Relaxed structures: Pm-3m PrMg(100) on Fm-3m Cu(100)

2 cells of PrMg(100) on 5 of Cu(100), with [01-1] along [01-3]; the film is strained by +2.1% and +2.1% in the plane and −3.9% along its normal. The learned potential PET-MAD placed the film on the substrate, for up to three pairs of terminations. DFT then relaxed up to 6 Å on each side of the interface, with the rest of the substrate held and the rest of the film rigid, and the same atoms of each slab alone.

The strained slab of Pm-3m PrMg(100) alone (6 Mg and 6 Pr atoms), relaxed in r2SCAN+rVV10:
12
Lattice="2.5239 5.0479 0 -5.0479 2.5239 0 0 0 23.04" pbc="T T F"
Pr -1.265 2.618 6.836
Pr -2.527 6.404 6.836
Mg -3.789 3.88 8.622
Mg -0.003 5.142 8.622
Pr -1.265 2.618 10.49
Pr -2.527 6.404 10.49
Mg -3.789 3.881 12.396
Mg -0.003 5.143 12.396
Pr -1.263 2.619 14.351
Pr -2.525 6.405 14.351
Mg -3.783 3.877 16.312
Mg 0.003 5.139 16.312

The interface (35 Cu, 6 Mg and 6 Pr atoms), relaxed in r2SCAN+rVV10:
47
Lattice="2.5239 5.0479 0 -5.0479 2.5239 0 0 0 34.56" pbc="T T F"
Cu -2.524 2.523 6.646
Cu 0 2.523 6.646
Cu -2.524 5.047 6.646
Cu 0 5.047 6.646
Cu -2.524 7.57 6.646
Cu -1.263 1.261 8.364
Cu -3.787 3.784 8.364
Cu -1.263 3.784 8.364
Cu 1.261 3.784 8.364
Cu -1.263 6.308 8.364
Cu 0.001 0.001 10.142
Cu -2.523 2.525 10.142
Cu 0.001 2.525 10.142
Cu -2.523 5.049 10.142
Cu 0.001 5.049 10.142
Cu -1.262 1.262 11.896
Cu -3.786 3.786 11.896
Cu -1.262 3.786 11.896
Cu 1.262 3.786 11.896
Cu -1.262 6.31 11.896
Cu -5.044 2.522 13.675
Cu -2.528 2.524 13.675
Cu -0.003 2.522 13.677
Cu -2.524 5.047 13.664
Cu 0.003 5.048 13.677
Cu -1.262 1.261 15.447
Cu -1.282 3.8 15.426
Cu 1.282 3.769 15.426
Cu -3.801 3.782 15.457
Cu -1.248 6.311 15.457
Cu -2.52 2.524 17.25
Cu -0.09 2.587 17.192
Cu -2.525 5.046 17.202
Cu 0.089 4.981 17.191
Cu 2.519 5.044 17.248
Mg -3.974 4.036 19.059
Mg -1.076 6.051 19.058
Pr -1.483 3.081 20.333
Pr 1.482 4.481 20.332
Mg 0.815 1.703 22.227
Mg -0.82 5.856 22.227
Pr -1.897 3.148 24.237
Pr 1.889 4.41 24.237
Mg 0.632 1.885 26.153
Mg -0.63 5.671 26.153
Pr -1.895 3.143 27.962
Pr 1.891 4.405 27.962

The strained slab of Pm-3m PrMg(100) alone (6 Mg and 6 Pr atoms), relaxed in r2SCAN+rVV10:
12
Lattice="2.5239 5.0479 0 -5.0479 2.5239 0 0 0 23.04" pbc="T T F"
Mg 0.62 1.871 6.802
Mg -0.642 5.657 6.802
Pr -1.905 3.134 8.757
Pr 1.881 4.396 8.757
Mg 0.619 1.873 10.659
Mg -0.643 5.659 10.659
Pr -1.906 3.136 12.576
Pr 1.88 4.398 12.576
Mg 0.622 1.873 14.492
Mg -0.64 5.659 14.492
Pr -1.904 3.131 16.301
Pr 1.882 4.393 16.301
